Relaxed structures from a DFT study of a single Mo adatom on Mo(110) with W in a quarter of its top layer

They can include metastable forms and reference structures, such as a clean host or a free molecule. Learned potentials proposed many of the starting structures, and made any amorphous part.

A clean slab (Mo60W4), relaxed in r2SCAN+rVV10 with the first 32 atoms held:
64
Lattice="10.8887 0 0 -3.6296 10.266 0 0 0 22.2" pbc="T T F"
Mo 0 0 2
Mo 2.722 0 2
Mo 5.444 0 2
Mo 8.166 0 2
Mo -0.907 2.567 2
Mo 1.815 2.567 2
Mo 4.537 2.567 2
Mo 7.259 2.567 2
Mo -1.815 5.133 2
Mo 0.907 5.133 2
Mo 3.63 5.133 2
Mo 6.352 5.133 2
Mo -2.722 7.699 2
Mo 0 7.699 2
Mo 2.722 7.699 2
Mo 5.444 7.699 2
Mo 0.907 1.283 4.223
Mo 3.63 1.283 4.223
Mo 6.352 1.283 4.223
Mo 9.074 1.283 4.223
Mo 0 3.85 4.223
Mo 2.722 3.85 4.223
Mo 5.444 3.85 4.223
Mo 8.166 3.85 4.223
Mo -0.907 6.416 4.223
Mo 1.815 6.416 4.223
Mo 4.537 6.416 4.223
Mo 7.259 6.416 4.223
Mo -1.815 8.983 4.223
Mo 0.907 8.983 4.223
Mo 3.63 8.983 4.223
Mo 6.352 8.983 4.223
Mo 0 0 6.451
Mo 2.724 -0.001 6.456
Mo 5.445 0 6.451
Mo 8.168 -0.001 6.456
Mo -0.909 2.567 6.456
Mo 1.814 2.566 6.451
Mo 4.536 2.567 6.456
Mo 7.259 2.566 6.451
Mo -1.814 5.133 6.451
Mo 0.909 5.132 6.456
Mo 3.63 5.133 6.451
Mo 6.353 5.132 6.456
Mo -2.724 7.7 6.456
Mo 0 7.699 6.451
Mo 2.721 7.7 6.456
Mo 5.444 7.699 6.451
W 0.907 1.283 8.575
Mo 3.63 1.283 8.6
W 6.352 1.283 8.575
Mo 9.074 1.283 8.6
Mo 0 3.85 8.6
Mo 2.722 3.85 8.598
Mo 5.444 3.85 8.6
Mo 8.166 3.85 8.598
W -0.907 6.416 8.575
Mo 1.815 6.416 8.6
W 4.537 6.416 8.575
Mo 7.259 6.416 8.6
Mo -1.815 8.983 8.6
Mo 0.907 8.983 8.598
Mo 3.63 8.983 8.6
Mo 6.352 8.983 8.598

A clean slab (Mo60W4), relaxed in PBEsol with the first 32 atoms held:
64
Lattice="10.8412 0 0 -3.6138 10.2212 0 0 0 22.1032" pbc="T T F"
Mo 0 0 1.991
Mo 2.71 0 1.991
Mo 5.421 0 1.991
Mo 8.131 0 1.991
Mo -0.903 2.555 1.991
Mo 1.807 2.555 1.991
Mo 4.517 2.555 1.991
Mo 7.228 2.555 1.991
Mo -1.807 5.111 1.991
Mo 0.903 5.111 1.991
Mo 3.614 5.111 1.991
Mo 6.324 5.111 1.991
Mo -2.71 7.666 1.991
Mo 0 7.666 1.991
Mo 2.71 7.666 1.991
Mo 5.421 7.666 1.991
Mo 0.903 1.278 4.204
Mo 3.614 1.278 4.204
Mo 6.324 1.278 4.204
Mo 9.034 1.278 4.204
Mo 0 3.833 4.204
Mo 2.71 3.833 4.204
Mo 5.421 3.833 4.204
Mo 8.131 3.833 4.204
Mo -0.903 6.388 4.204
Mo 1.807 6.388 4.204
Mo 4.517 6.388 4.204
Mo 7.228 6.388 4.204
Mo -1.807 8.944 4.204
Mo 0.903 8.944 4.204
Mo 3.614 8.944 4.204
Mo 6.324 8.944 4.204
Mo 0 0 6.419
Mo 2.711 -0.001 6.424
Mo 5.421 0 6.419
Mo 8.132 -0.001 6.424
Mo -0.904 2.556 6.424
Mo 1.807 2.555 6.419
Mo 4.516 2.556 6.424
Mo 7.227 2.555 6.419
Mo -1.807 5.111 6.419
Mo 0.904 5.11 6.424
Mo 3.614 5.111 6.419
Mo 6.325 5.11 6.424
Mo -2.711 7.667 6.424
Mo 0 7.665 6.419
Mo 2.709 7.667 6.424
Mo 5.42 7.665 6.419
W 0.903 1.278 8.536
W 6.324 1.278 8.536
W -0.903 6.388 8.536
W 4.517 6.388 8.536
Mo 3.614 1.278 8.554
Mo 9.034 1.278 8.554
Mo 0 3.833 8.554
Mo 2.71 3.833 8.553
Mo 5.421 3.833 8.554
Mo 8.131 3.833 8.553
Mo 1.807 6.388 8.554
Mo 7.228 6.388 8.554
Mo -1.807 8.944 8.554
Mo 0.903 8.944 8.553
Mo 3.614 8.944 8.554
Mo 6.324 8.944 8.553

A clean slab (Mo60W4), relaxed in RPBE with the first 32 atoms held:
64
Lattice="10.9981 0 0 -3.666 10.3691 0 0 0 22.4231" pbc="T T F"
Mo 0 0 2.02
Mo 2.749 0 2.02
Mo 5.499 0 2.02
Mo 8.249 0 2.02
Mo -0.916 2.592 2.02
Mo 1.833 2.592 2.02
Mo 4.583 2.592 2.02
Mo 7.332 2.592 2.02
Mo -1.833 5.185 2.02
Mo 0.916 5.185 2.02
Mo 3.666 5.185 2.02
Mo 6.416 5.185 2.02
Mo -2.749 7.777 2.02
Mo 0 7.777 2.02
Mo 2.75 7.777 2.02
Mo 5.499 7.777 2.02
Mo 0.916 1.296 4.265
Mo 3.666 1.296 4.265
Mo 6.416 1.296 4.265
Mo 9.165 1.296 4.265
Mo 0 3.888 4.265
Mo 2.749 3.888 4.265
Mo 5.499 3.888 4.265
Mo 8.249 3.888 4.265
Mo -0.916 6.481 4.265
Mo 1.833 6.481 4.265
Mo 4.582 6.481 4.265
Mo 7.332 6.481 4.265
Mo -1.833 9.073 4.265
Mo 0.916 9.073 4.265
Mo 3.666 9.073 4.265
Mo 6.416 9.073 4.265
Mo 0.001 0.001 6.516
Mo 5.5 0.001 6.516
Mo 1.833 2.591 6.516
Mo 4.581 2.593 6.522
Mo 7.332 2.591 6.516
Mo 10.08 2.593 6.522
Mo -1.833 5.185 6.516
Mo 0.918 5.184 6.522
Mo 3.667 5.185 6.516
Mo 6.417 5.184 6.522
Mo -2.751 7.778 6.522
Mo -0.001 7.776 6.516
Mo 2.748 7.778 6.522
Mo 5.499 7.776 6.516
Mo -0.915 10.368 6.522
Mo 4.584 10.368 6.522
W 0.916 1.296 8.656
Mo 3.666 1.296 8.679
W 6.416 1.296 8.656
Mo 9.165 1.296 8.679
Mo 0 3.888 8.679
Mo 2.749 3.888 8.677
Mo 5.499 3.888 8.679
Mo 8.249 3.888 8.677
W -0.916 6.481 8.656
Mo 1.833 6.481 8.679
W 4.582 6.481 8.656
Mo 7.332 6.481 8.679
Mo -1.833 9.073 8.679
Mo 0.916 9.073 8.677
Mo 3.666 9.073 8.679
Mo 6.416 9.073 8.677
